Relaxed structures from a DFT study of these cases:
- HfI4 adsorbed on a full inhibitor layer of acetylacetone (enol) (bound by Hacac + OH* → C5H7O2* + H2O; 3.3 per nm²) on amorphous HfO2 with 6.7 OH per nm²
- the reaction O-H* + HfI4 → O-HfI3* + HI at a full inhibitor layer of acetylacetone (enol) (bound by Hacac + OH* → C5H7O2* + H2O; 3.3 per nm²) on amorphous HfO2 with 6.7 OH per nm²
- HfI4 adsorbed on a full inhibitor layer of acetylacetone (enol) (bound by Hacac + OH* → C5H7O2* + H2O; 3.3 per nm²), less one molecule per cell, on amorphous HfO2 with 6.7 OH per nm²
- the reaction O-H* + HfI4 → O-HfI3* + HI at a full inhibitor layer of acetylacetone (enol) (bound by Hacac + OH* → C5H7O2* + H2O; 3.3 per nm²), less one molecule per cell, on amorphous HfO2 with 6.7 OH per nm²
- the reaction [C5H7O2]* + HfI4 → I* + [C5H7O2]HfI3* at a full inhibitor layer of acetylacetone (enol) (bound by Hacac + OH* → C5H7O2* + H2O; 3.3 per nm²), less one molecule per cell, on amorphous HfO2 with 6.7 OH per nm²

They can include metastable forms and reference structures, such as a clean host or a free molecule. Learned potentials proposed many of the starting structures, and made any amorphous part.

A slab (C15H32Hf29I4O66), relaxed in r2SCAN+rVV10 with the first 49 atoms held:
146
Lattice="11.0452 0 0 -0.3012 10.8186 0 0 0 32.5" pbc="T T F"
H 3.936 6.808 6
O 4.147 7.473 6.655
H 0.503 1.544 7.021
H 2.618 3.776 7.005
O 1.034 0.885 7.479
O 1.971 3.436 7.627
H 6.892 8.544 7.691
O 1.544 9.102 7.869
O 9.528 8.735 8.066
Hf 3.057 7.979 8.209
H 4.377 10.627 8.22
O 2.018 6.307 8.3
O 4.565 9.685 8.312
O 6.901 8.257 8.61
Hf -0.088 9.996 8.559
O 10.165 4.413 8.75
Hf 2.333 1.742 8.914
O 4.261 1.958 8.916
Hf 1.026 4.792 8.981
H 6.879 6.044 8.958
O 9.872 0.572 9.287
O 6.962 5.309 9.578
O 7.571 2.533 9.751
Hf 8.725 8.243 9.782
O 1.72 0.124 9.932
Hf 5.617 9.168 10.042
O 1.548 3.061 10.13
Hf 8.717 4.309 10.109
O 3.958 7.954 10.117
Hf 5.618 2.347 10.356
O 9.403 6.454 10.389
O 10.53 9.066 10.431
O 5.564 0.263 10.567
Hf 8.797 1.012 10.78
O 7.66 9.826 10.836
O 0.983 5.385 10.872
O 5.046 4.194 10.951
O 6.887 7.56 10.973
O 9.74 2.813 11.216
Hf 6.206 5.764 11.69
O 1.466 8.172 11.661
Hf 0.733 10.249 11.7
Hf -0.152 6.857 11.828
Hf 0.517 3.438 11.92
O 7.726 4.499 11.956
O 4.279 2.079 12.061
O 6.846 1.814 12.203
Hf 3.387 7.977 12.179
O 5.192 9.052 12.168
O 9.973 0.182 12.248
O 1.011 1.499 12.356
O 4.189 6.149 12.374
O 10.259 5.036 12.578
O 2.811 10.2 12.594
Hf 5.126 0.304 12.706
Hf 4.039 3.957 12.802
O 9.398 8.123 12.773
Hf 7.355 8.711 12.758
O 2.049 4.107 13.142
O 6.805 6.868 13.454
Hf 7.376 3.162 13.619
O 5.783 4.346 13.612
O 6.654 10.44 13.584
O 0.443 9.923 13.7
O 0.431 6.83 13.856
Hf 10.748 1.067 13.967
O -0.073 3.144 14.176
O 3.029 8.119 14.244
O 8.812 1.753 14.307
Hf 10.258 5.126 14.549
O 3.81 2.791 14.594
O 4.37 0.178 14.691
Hf 10.142 8.605 14.687
O 8.267 4.741 14.843
Hf 2.207 10.096 14.757
O 7.923 8.683 14.903
Hf 1.877 3.318 15.038
O 1.524 1.224 15.076
O 6.455 1.794 15.141
H 5.073 6.443 15.129
O 3.262 5.267 15.248
Hf 7.902 0.197 15.252
Hf 7.521 6.66 15.349
Hf 1.907 6.83 15.326
O 9.605 10.5 15.311
O 9.579 6.826 15.516
O 0.805 4.996 15.794
O 0.939 8.609 15.761
Hf 4.666 1.728 16.037
O 5.556 6.398 15.974
O 5.542 3.672 16.77
O 2.93 3.14 16.882
O 2.736 10.666 16.864
H 9.078 1.883 17.06
Hf 4.131 5.11 17.05
O 8.442 1.168 17.187
O 2.931 6.938 17.158
H 8.902 4.625 17.296
H 6.232 3.522 17.44
H 10.502 5.384 17.538
O 7.93 6.973 17.525
I 5.941 9.849 17.496
H 2.512 2.996 17.741
H 3.024 7.614 17.832
H 0.269 9.879 17.826
H 1.319 8.508 17.912
C 9.511 5.225 17.973
C 2.303 10.437 18.065
O 4.654 1.722 18.218
C 8.883 6.559 18.238
C 1.166 9.5 18.322
O 5.292 5.958 18.617
O 2.926 4.744 18.795
H 9.647 4.666 18.897
Hf 8.29 0.54 19.139
C 3.091 0.265 19.192
C 3.984 1.337 19.222
O 8.818 9.525 19.152
C 9.467 7.248 19.34
H 0.984 9.441 19.39
I 10.853 1.661 19.539
I 7.327 3.164 19.773
C 5.034 6.394 19.785
C 9.411 8.552 19.781
C 2.812 5.374 19.906
H 10.104 6.619 19.947
H 6.597 7.816 19.878
H 2.614 0.019 20.128
H 0.711 5.122 20.051
H 4.311 3.136 20.33
C 3.78 6.239 20.402
C 4.109 2.085 20.514
C 6.156 7.044 20.511
C 1.586 5.067 20.701
H 6.933 6.294 20.682
H 10.534 9.879 21.029
H 4.953 1.688 21.084
H 3.207 1.961 21.113
H 1.637 4.032 21.052
C 10.063 8.898 21.081
H 3.624 6.68 21.376
H 10.782 8.141 21.388
H 5.849 7.476 21.46
H 1.47 5.727 21.559
I 6.806 10.63 21.602
H 9.278 8.971 21.841

A slab (C15H32Hf28O66), relaxed in r2SCAN+rVV10 with the first 49 atoms held:
141
Lattice="11.0452 0 0 -0.3012 10.8186 0 0 0 30" pbc="T T F"
H 3.936 6.808 6
O 4.147 7.473 6.655
H 0.503 1.544 7.021
H 2.618 3.776 7.005
O 1.034 0.885 7.479
O 1.971 3.436 7.627
H 6.892 8.544 7.691
O 1.544 9.102 7.87
O 9.528 8.735 8.066
Hf 3.057 7.979 8.209
H 4.377 10.627 8.22
O 2.018 6.307 8.3
O 4.565 9.685 8.312
O 6.901 8.257 8.61
Hf -0.088 9.996 8.559
O 10.165 4.413 8.75
Hf 2.333 1.742 8.914
O 4.261 1.958 8.916
Hf 1.026 4.792 8.981
H 6.879 6.044 8.958
O 9.872 0.572 9.287
O 6.962 5.309 9.578
O 7.571 2.533 9.751
Hf 8.725 8.243 9.782
O 1.72 0.124 9.932
Hf 5.617 9.168 10.042
O 1.548 3.061 10.13
Hf 8.717 4.309 10.109
O 3.958 7.954 10.117
Hf 5.618 2.347 10.356
O 9.403 6.454 10.389
O 10.53 9.066 10.431
O 5.564 0.263 10.567
Hf 8.797 1.012 10.78
O 7.66 9.826 10.836
O 0.983 5.385 10.872
O 5.046 4.194 10.951
O 6.887 7.56 10.973
O 9.74 2.813 11.216
Hf 6.206 5.764 11.69
O 1.466 8.172 11.661
Hf 0.733 10.249 11.7
Hf -0.152 6.857 11.828
Hf 0.517 3.438 11.92
O 7.726 4.499 11.956
O 4.279 2.079 12.061
O 6.846 1.814 12.203
Hf 3.387 7.977 12.179
O 5.192 9.052 12.168
O 9.976 0.18 12.259
O 1.013 1.496 12.36
O 4.184 6.154 12.378
O 10.287 5.044 12.596
O 2.797 10.202 12.605
Hf 5.13 0.314 12.682
Hf 7.366 8.684 12.747
Hf 4.056 3.938 12.821
O 9.417 8.116 12.773
O 2.065 4.098 13.156
O 6.808 6.869 13.477
O 6.665 10.458 13.493
Hf 7.423 3.198 13.587
O 5.797 4.372 13.599
O 0.441 9.924 13.721
O 0.397 6.861 13.904
Hf 10.761 1.083 13.984
O -0.038 3.157 14.184
O 8.846 1.781 14.276
O 3.002 8.11 14.26
O 3.845 2.769 14.613
Hf 10.257 5.14 14.579
O 4.409 0.168 14.666
Hf 10.123 8.622 14.707
Hf 2.231 10.116 14.742
O 8.289 4.769 14.759
O 7.941 8.749 14.817
H 5.05 6.304 15.043
Hf 7.871 0.186 15.124
O 1.53 1.223 15.099
O 6.524 1.926 15.054
Hf 1.922 3.323 15.062
O 3.221 5.251 15.301
Hf 7.502 6.676 15.427
Hf 1.863 6.845 15.367
O 9.599 10.539 15.395
O 9.556 6.863 15.612
O 0.786 4.981 15.84
O 0.965 8.651 15.834
O 5.478 6.351 15.916
Hf 4.829 1.674 16.04
O 6.224 10.806 16.648
H 6.473 3.931 16.787
O 3.163 0.058 16.881
O 3.047 3.101 16.927
O 5.543 3.664 16.868
H 6.084 9.914 16.988
Hf 4.134 5.117 17.063
H 0.511 0.105 17.227
O 7.703 5.334 17.204
O 7.433 8 17.211
O 2.774 6.828 17.261
H 2.671 2.924 17.799
H 0.766 9.427 17.894
C 2.494 0.198 17.978
H 2.64 7.411 18.01
C 0.794 10.506 18.054
O 5.074 1.51 18.233
C 8.163 7.95 18.25
H 9.15 9.816 18.196
C 8.285 5.508 18.315
H 9.343 3.684 18.555
O 5.163 6.269 18.622
C 8.642 6.765 18.817
O 3.113 4.578 18.943
C 8.491 9.273 18.881
H 7.589 9.878 18.984
H 0.337 10.767 19.006
C 3.014 0.814 19.119
H 7.684 3.641 19.132
C 8.584 4.26 19.094
C 4.307 1.36 19.215
H 5.493 8.781 19.41
C 4.707 6.833 19.66
H 9.209 6.819 19.737
H 8.99 9.17 19.844
H 2.399 0.807 20.007
C 2.84 5.275 19.972
H 8.939 4.467 20.102
H 0.78 4.846 20.194
C 5.478 8.007 20.182
C 3.542 6.424 20.334
H 6.515 7.71 20.35
C 4.83 1.821 20.547
H 5.009 2.898 20.492
H 5.795 1.345 20.734
C 1.689 4.785 20.798
H 1.841 3.73 21.035
H 5.051 8.415 21.096
H 3.242 6.96 21.223
H 4.149 1.605 21.368
H 1.555 5.355 21.715

A slab (C15H32Hf28O66), relaxed in r2SCAN+rVV10 with the first 49 atoms held:
141
Lattice="11.0452 0 0 -0.3012 10.8186 0 0 0 30" pbc="T T F"
H 3.936 6.808 6
O 4.147 7.473 6.655
H 0.503 1.544 7.021
H 2.618 3.776 7.005
O 1.034 0.885 7.479
O 1.971 3.436 7.627
H 6.892 8.544 7.691
O 1.544 9.102 7.87
O 9.528 8.735 8.066
Hf 3.057 7.979 8.209
H 4.377 10.627 8.22
O 2.018 6.307 8.3
O 4.565 9.685 8.312
O 6.901 8.257 8.61
Hf -0.088 9.996 8.559
O 10.165 4.413 8.75
Hf 2.333 1.742 8.914
O 4.261 1.958 8.916
Hf 1.026 4.792 8.981
H 6.879 6.044 8.958
O 9.872 0.572 9.287
O 6.962 5.309 9.578
O 7.571 2.533 9.751
Hf 8.725 8.243 9.782
O 1.72 0.124 9.932
Hf 5.617 9.168 10.042
O 1.548 3.061 10.13
Hf 8.717 4.309 10.109
O 3.958 7.954 10.117
Hf 5.618 2.347 10.356
O 9.403 6.454 10.389
O 10.53 9.066 10.431
O 5.564 0.263 10.567
Hf 8.797 1.012 10.78
O 7.66 9.826 10.836
O 0.983 5.385 10.872
O 5.046 4.194 10.951
O 6.887 7.56 10.973
O 9.74 2.813 11.216
Hf 6.206 5.764 11.69
O 1.466 8.172 11.661
Hf 0.733 10.249 11.7
Hf -0.152 6.857 11.828
Hf 0.517 3.438 11.92
O 7.726 4.499 11.956
O 4.279 2.079 12.061
O 6.846 1.814 12.203
Hf 3.387 7.977 12.179
O 5.192 9.052 12.168
O 9.98 0.184 12.255
O 1.02 1.499 12.358
O 4.182 6.152 12.374
O 10.281 5.047 12.582
O 2.808 10.198 12.616
Hf 5.157 0.306 12.691
Hf 4.031 3.958 12.78
O 9.41 8.116 12.773
Hf 7.351 8.692 12.774
O 2.042 4.134 13.152
O 6.794 6.873 13.492
Hf 7.401 3.175 13.604
O 5.772 4.341 13.598
O 6.629 10.432 13.575
O 0.448 9.915 13.711
O 0.395 6.864 13.899
Hf 10.759 1.081 13.977
O -0.056 3.16 14.17
O 8.838 1.771 14.312
O 2.995 8.106 14.263
O 3.785 2.82 14.565
Hf 10.238 5.14 14.56
O 4.411 0.165 14.691
O 8.278 4.758 14.728
Hf 10.121 8.605 14.701
Hf 2.22 10.103 14.734
O 7.962 8.734 14.848
H 5.047 6.326 15.044
O 1.529 1.244 15.087
O 6.467 1.872 15.084
Hf 1.868 3.358 15.052
Hf 7.943 0.163 15.22
O 3.196 5.261 15.313
Hf 7.508 6.647 15.448
Hf 1.846 6.85 15.372
O 9.659 10.528 15.368
O 9.563 6.835 15.602
O 0.758 4.985 15.84
O 0.961 8.655 15.841
Hf 4.708 1.767 15.941
O 5.47 6.346 15.92
O 3.112 0.053 16.847
H 6.421 3.911 16.831
O 3.004 3.113 16.925
O 5.485 3.645 16.902
O 7.454 0.115 17.111
Hf 4.115 5.142 17.07
O 7.663 5.184 17.144
H 0.492 0.194 17.327
O 2.753 6.84 17.27
O 7.592 7.829 17.273
H 6.82 0.569 17.675
H 2.643 2.93 17.802
H 0.738 9.472 17.882
C 2.509 0.185 17.971
O 5.182 1.245 18.039
H 2.622 7.433 18.012
C 0.801 10.54 18.104
H 9.273 9.583 18.234
H 9.131 3.31 18.34
C 8.269 5.252 18.258
C 8.327 7.692 18.294
O 5.191 6.266 18.594
C 8.716 6.45 18.817
H 7.527 3.418 19.034
C 8.484 3.941 18.957
O 3.122 4.614 18.964
C 8.767 8.956 18.972
C 3.143 0.749 19.09
C 4.477 1.162 19.093
H 0.397 10.759 19.09
H 5.689 8.73 19.232
H 7.898 9.536 19.284
C 4.748 6.877 19.61
H 9.294 6.422 19.731
H 9.424 8.763 19.82
H 8.924 4.057 19.946
H 2.593 0.771 20.021
C 2.866 5.346 19.976
C 5.546 8.053 20.079
H 0.805 4.946 20.224
C 3.579 6.501 20.299
H 6.133 1.078 20.422
C 5.152 1.555 20.372
H 5.32 2.636 20.354
H 6.541 7.71 20.374
C 1.716 4.895 20.826
H 5.075 8.576 20.91
H 1.858 3.847 21.099
H 3.286 7.066 21.173
H 4.567 1.297 21.253
H 1.592 5.498 21.723

A slab (C15H32Hf29I4O66), relaxed in r2SCAN+rVV10 with the first 49 atoms held:
146
Lattice="11.0452 0 0 -0.3012 10.8186 0 0 0 32.5" pbc="T T F"
H 3.936 6.808 6
O 4.147 7.473 6.655
H 0.503 1.544 7.021
H 2.618 3.776 7.005
O 1.034 0.885 7.479
O 1.971 3.436 7.627
H 6.892 8.544 7.691
O 1.544 9.102 7.869
O 9.528 8.735 8.066
Hf 3.057 7.979 8.209
H 4.377 10.627 8.22
O 2.018 6.307 8.3
O 4.565 9.685 8.312
O 6.901 8.257 8.61
Hf -0.088 9.996 8.559
O 10.165 4.413 8.75
Hf 2.333 1.742 8.914
O 4.261 1.958 8.916
Hf 1.026 4.792 8.981
H 6.879 6.044 8.958
O 9.872 0.572 9.287
O 6.962 5.309 9.578
O 7.571 2.533 9.751
Hf 8.725 8.243 9.782
O 1.72 0.124 9.932
Hf 5.617 9.168 10.042
O 1.548 3.061 10.13
Hf 8.717 4.309 10.109
O 3.958 7.954 10.117
Hf 5.618 2.347 10.356
O 9.403 6.454 10.389
O 10.53 9.066 10.431
O 5.564 0.263 10.567
Hf 8.797 1.012 10.78
O 7.66 9.826 10.836
O 0.983 5.385 10.872
O 5.046 4.194 10.951
O 6.887 7.56 10.973
O 9.74 2.813 11.216
Hf 6.206 5.764 11.69
O 1.466 8.172 11.661
Hf 0.733 10.249 11.7
Hf -0.152 6.857 11.828
Hf 0.517 3.438 11.92
O 7.726 4.499 11.956
O 4.279 2.079 12.061
O 6.846 1.814 12.203
Hf 3.387 7.977 12.179
O 5.192 9.052 12.168
O 9.979 0.183 12.25
O 1.018 1.499 12.346
O 4.186 6.142 12.357
O 10.265 5.046 12.589
O 2.8 10.182 12.59
Hf 5.165 0.301 12.691
Hf 4.028 3.954 12.777
O 9.417 8.123 12.774
Hf 7.368 8.711 12.764
O 2.051 4.114 13.138
O 6.809 6.885 13.483
Hf 7.397 3.161 13.618
O 5.769 4.357 13.622
O 6.647 10.432 13.57
O 0.455 9.913 13.705
O 0.415 6.847 13.899
Hf 10.765 1.083 13.968
O -0.065 3.159 14.16
O 2.991 8.093 14.244
O 8.824 1.768 14.295
O 4.371 0.163 14.634
O 3.812 2.799 14.577
Hf 10.223 5.139 14.568
Hf 10.159 8.605 14.703
Hf 2.221 10.072 14.726
O 8.245 4.747 14.853
O 8 8.745 14.881
Hf 1.865 3.349 15.041
O 1.531 1.241 15.059
O 6.425 1.843 15.069
H 5.548 5.275 15.068
Hf 7.951 0.192 15.239
O 3.194 5.196 15.315
O 9.662 10.535 15.333
Hf 7.485 6.728 15.417
Hf 1.899 6.818 15.378
O 9.544 6.837 15.551
O 0.752 4.982 15.828
O 0.98 8.63 15.837
O 5.718 5.74 15.934
Hf 4.652 1.695 15.953
O 3.104 0.102 16.841
I 5.426 8.882 16.819
O 2.969 3.045 16.892
H 6.362 3.563 16.993
O 5.423 3.373 17.084
Hf 4.091 4.998 17.116
H 0.446 0.096 17.18
O 7.804 0.593 17.185
O 2.884 6.8 17.244
H 8.797 4.435 17.439
O 7.859 6.756 17.543
H 2.58 2.861 17.76
C 2.434 0.288 17.925
H 10.406 5.05 17.887
H 2.972 7.489 17.908
H 0.75 9.505 17.995
C 0.743 10.597 18.039
C 9.352 5.011 18.18
C 8.807 6.402 18.297
O 5.237 1.009 18.358
O 5.276 5.735 18.721
Hf 6.759 10.668 18.743
O 2.879 4.566 18.85
H 0.583 0.114 18.965
C 2.965 1.012 19.004
H 9.294 4.488 19.138
O 8.122 9.219 19.064
C 4.294 1.368 19.187
C 9.378 7.227 19.293
C 9.015 8.51 19.671
H 2.289 1.247 19.814
H 10.15 6.767 19.896
H 5.215 3.082 19.963
C 2.84 5.032 20.047
C 5.139 5.851 19.983
H 0.728 5.032 20.204
C 4.672 2.214 20.344
H 6.975 6.866 20.307
I 8.344 1.746 20.41
C 3.91 5.682 20.642
H 6.975 5.151 20.717
H 9.988 10.131 20.662
C 1.588 4.74 20.809
C 6.386 6.076 20.766
H 3.802 2.528 20.915
C 9.634 9.124 20.88
I 5.131 9.436 20.928
H 5.361 1.68 21.001
H 1.5 3.66 20.971
H 10.447 8.523 21.281
H 8.856 9.241 21.643
H 3.847 5.943 21.688
H 1.556 5.244 21.772
H 6.186 6.316 21.807
H 3.149 10.417 21.928
I 2.066 0.167 22.674

A slab (C15H31Hf29I3O66), relaxed in r2SCAN+rVV10 with the first 49 atoms held:
144
Lattice="11.0452 0 0 -0.3012 10.8186 0 0 0 32.5" pbc="T T F"
H 3.936 6.808 6
O 4.147 7.473 6.655
H 0.503 1.544 7.021
H 2.618 3.776 7.005
O 1.034 0.885 7.479
O 1.971 3.436 7.627
H 6.892 8.544 7.691
O 1.544 9.102 7.869
O 9.528 8.735 8.066
Hf 3.057 7.979 8.209
H 4.377 10.627 8.22
O 2.018 6.307 8.3
O 4.565 9.685 8.312
O 6.901 8.257 8.61
Hf -0.088 9.996 8.559
O 10.165 4.413 8.75
Hf 2.333 1.742 8.914
O 4.261 1.958 8.916
Hf 1.026 4.792 8.981
H 6.879 6.044 8.958
O 9.872 0.572 9.287
O 6.962 5.309 9.578
O 7.571 2.533 9.751
Hf 8.725 8.243 9.782
O 1.72 0.124 9.932
Hf 5.617 9.168 10.042
O 1.548 3.061 10.13
Hf 8.717 4.309 10.109
O 3.958 7.954 10.117
Hf 5.618 2.347 10.356
O 9.403 6.454 10.389
O 10.53 9.066 10.431
O 5.564 0.263 10.567
Hf 8.797 1.012 10.78
O 7.66 9.826 10.836
O 0.983 5.385 10.872
O 5.046 4.194 10.951
O 6.887 7.56 10.973
O 9.74 2.813 11.216
Hf 6.206 5.764 11.69
O 1.466 8.172 11.661
Hf 0.733 10.249 11.7
Hf -0.152 6.857 11.828
Hf 0.517 3.438 11.92
O 7.726 4.499 11.956
O 4.279 2.079 12.061
O 6.846 1.814 12.203
Hf 3.387 7.977 12.179
O 5.192 9.052 12.168
O 9.975 0.183 12.252
O 1.016 1.499 12.345
O 4.186 6.141 12.357
O 10.265 5.045 12.588
O 2.798 10.181 12.591
Hf 5.168 0.304 12.693
Hf 4.028 3.954 12.778
O 9.418 8.123 12.773
Hf 7.369 8.712 12.763
O 2.051 4.112 13.14
O 6.811 6.886 13.483
Hf 7.396 3.161 13.618
O 5.769 4.359 13.622
O 6.647 10.432 13.569
O 0.452 9.913 13.705
O 0.417 6.845 13.898
Hf 10.762 1.083 13.968
O -0.065 3.158 14.16
O 2.991 8.09 14.243
O 8.823 1.77 14.3
O 4.37 0.158 14.637
O 3.811 2.796 14.579
Hf 10.224 5.138 14.567
Hf 10.158 8.606 14.703
Hf 2.22 10.069 14.724
O 8.246 4.746 14.854
O 8.001 8.747 14.879
Hf 1.866 3.347 15.042
O 1.53 1.24 15.057
O 6.416 1.845 15.051
H 5.558 5.268 15.064
Hf 7.949 0.191 15.24
O 3.195 5.191 15.315
O 9.661 10.536 15.337
Hf 7.486 6.73 15.416
Hf 1.899 6.815 15.378
O 9.545 6.837 15.546
O 0.753 4.982 15.827
O 0.98 8.627 15.836
O 5.723 5.734 15.93
Hf 4.653 1.692 15.954
O 3.093 0.097 16.844
I 5.427 8.875 16.816
O 2.973 3.04 16.897
H 6.369 3.555 16.988
H 0.445 0.083 17.123
O 5.429 3.367 17.08
Hf 4.1 4.994 17.111
O 7.758 0.608 17.173
O 2.892 6.797 17.242
H 8.84 4.46 17.433
O 7.875 6.77 17.544
H 2.587 2.852 17.765
C 2.413 0.278 17.922
H 10.44 5.071 17.924
H 3.006 7.5 17.888
H 0.706 9.514 18.008
C 0.711 10.608 18.009
C 9.378 5.036 18.187
C 8.83 6.427 18.292
O 5.21 1.01 18.366
O 5.305 5.725 18.71
Hf 6.748 10.667 18.75
H 0.522 0.163 18.904
O 2.896 4.572 18.854
C 2.94 0.978 19.019
O 8.173 9.264 19.017
H 9.291 4.514 19.144
C 4.268 1.343 19.202
C 9.406 7.263 19.277
C 9.052 8.552 19.637
H 2.261 1.202 19.83
H 10.173 6.805 19.886
H 5.178 3.057 19.996
C 2.87 5.053 20.047
C 5.18 5.838 19.971
H 0.779 5.283 20.261
H 7.029 6.829 20.295
I 8.336 1.796 20.377
C 4.642 2.181 20.369
C 3.951 5.686 20.638
H 10.014 10.183 20.623
H 7.01 5.109 20.691
C 6.434 6.041 20.749
H 1.38 3.743 20.827
C 1.603 4.813 20.804
C 9.666 9.174 20.848
H 3.77 2.489 20.941
I 5.195 9.434 20.907
H 5.332 1.64 21.019
H 10.476 8.573 21.254
H 8.881 9.291 21.603
H 3.894 5.957 21.681
H 1.639 5.202 21.819
H 6.241 6.277 21.792

A slab (C15H32Hf29I4O66), relaxed in r2SCAN+rVV10 with the first 49 atoms held:
146
Lattice="11.0452 0 0 -0.3012 10.8186 0 0 0 32.5" pbc="T T F"
H 3.936 6.808 6
O 4.147 7.473 6.655
H 0.503 1.544 7.021
H 2.618 3.776 7.005
O 1.034 0.885 7.479
O 1.971 3.436 7.627
H 6.892 8.544 7.691
O 1.544 9.102 7.869
O 9.528 8.735 8.066
Hf 3.057 7.979 8.209
H 4.377 10.627 8.22
O 2.018 6.307 8.3
O 4.565 9.685 8.312
O 6.901 8.257 8.61
Hf -0.088 9.996 8.559
O 10.165 4.413 8.75
Hf 2.333 1.742 8.914
O 4.261 1.958 8.916
Hf 1.026 4.792 8.981
H 6.879 6.044 8.958
O 9.872 0.572 9.287
O 6.962 5.309 9.578
O 7.571 2.533 9.751
Hf 8.725 8.243 9.782
O 1.72 0.124 9.932
Hf 5.617 9.168 10.042
O 1.548 3.061 10.13
Hf 8.717 4.309 10.109
O 3.958 7.954 10.117
Hf 5.618 2.347 10.356
O 9.403 6.454 10.389
O 10.53 9.066 10.431
O 5.564 0.263 10.567
Hf 8.797 1.012 10.78
O 7.66 9.826 10.836
O 0.983 5.385 10.872
O 5.046 4.194 10.951
O 6.887 7.56 10.973
O 9.74 2.813 11.216
Hf 6.206 5.764 11.69
O 1.466 8.172 11.661
Hf 0.733 10.249 11.7
Hf -0.152 6.857 11.828
Hf 0.517 3.438 11.92
O 7.726 4.499 11.956
O 4.279 2.079 12.061
O 6.846 1.814 12.203
Hf 3.387 7.977 12.179
O 5.192 9.052 12.168
O 9.984 0.172 12.251
O 1.002 1.491 12.349
O 4.181 6.144 12.362
O 10.285 5.046 12.613
O 2.801 10.206 12.598
Hf 5.161 0.316 12.666
Hf 7.367 8.678 12.745
O 9.409 8.114 12.763
Hf 4.047 3.943 12.852
O 2.059 4.023 13.197
O 6.805 6.86 13.487
O 6.686 10.449 13.502
Hf 7.45 3.198 13.578
O 5.8 4.329 13.622
O 0.452 9.908 13.708
O 0.382 6.884 13.874
Hf 10.772 1.075 13.986
O 8.856 1.759 14.215
O -0.044 3.154 14.186
O 3.084 8.128 14.25
O 4.442 0.177 14.631
Hf 10.257 5.112 14.596
Hf 10.13 8.616 14.688
Hf 2.252 10.15 14.707
O 3.822 2.778 14.767
O 8.281 4.777 14.795
O 7.948 8.724 14.813
O 1.6 1.186 15.04
Hf 7.912 0.182 15.128
O 6.583 1.899 15.052
Hf 1.875 3.277 15.147
O 3.298 5.33 15.089
H 4.979 6.993 15.19
Hf 1.867 6.866 15.271
O 9.615 10.509 15.348
Hf 7.536 6.698 15.435
O 9.577 6.859 15.632
O 0.852 5.081 15.779
O 1.003 8.649 15.8
Hf 4.919 1.62 16.027
O 5.463 6.674 15.972
O 6.215 10.769 16.629
O 5.569 3.711 16.684
H 6.517 3.912 16.759
Hf 4.211 5.17 16.772
O 3.3 0.016 16.882
H 6.105 9.862 16.941
O 2.881 3.519 17.098
O 2.807 6.8 17.182
O 7.51 8.104 17.217
O 7.498 5.435 17.26
I 10.651 2.439 17.644
H 2.841 7.596 17.715
H 1.125 9.11 17.728
H 2.266 3.366 17.831
H 0.406 5.679 17.976
C 2.664 10.57 18.101
H 0.584 10.721 18.091
O 5.139 1.669 18.172
C 7.986 8.012 18.388
C 1.333 9.965 18.375
C 7.81 5.571 18.489
H 9.056 9.848 18.521
O 4.501 5.601 18.943
H 8.505 3.632 18.979
C 0.405 6.038 19.02
H 0.21 7.108 19.038
C 8.184 6.795 19.053
C 8.283 9.31 19.081
H 7.4 9.953 19.052
C 3.792 0.04 19.191
C 4.858 0.944 19.167
H 6.771 3.855 19.172
C 7.74 4.338 19.327
H 4.933 8.35 19.268
H 1.21 9.74 19.435
H 10.653 5.473 19.508
C 1.708 5.687 19.588
O 2.015 4.425 19.705
C 4.056 6.492 19.71
H 6.749 1.067 20.116
C 2.674 6.574 20.124
H 8.505 6.813 20.086
C 4.945 7.624 20.092
H 8.61 9.177 20.112
H 5.971 7.27 20.189
H 3.194 10.464 20.153
C 5.696 1.158 20.393
H 7.887 4.545 20.387
H 2.348 7.559 20.442
H 5.557 2.179 20.757
H 4.608 8.131 20.995
H 5.454 0.464 21.197
Hf 2.631 4.498 21.649
I 2.133 1.901 22.08
I 5.127 4.878 22.595
I 0.812 5.734 23.19
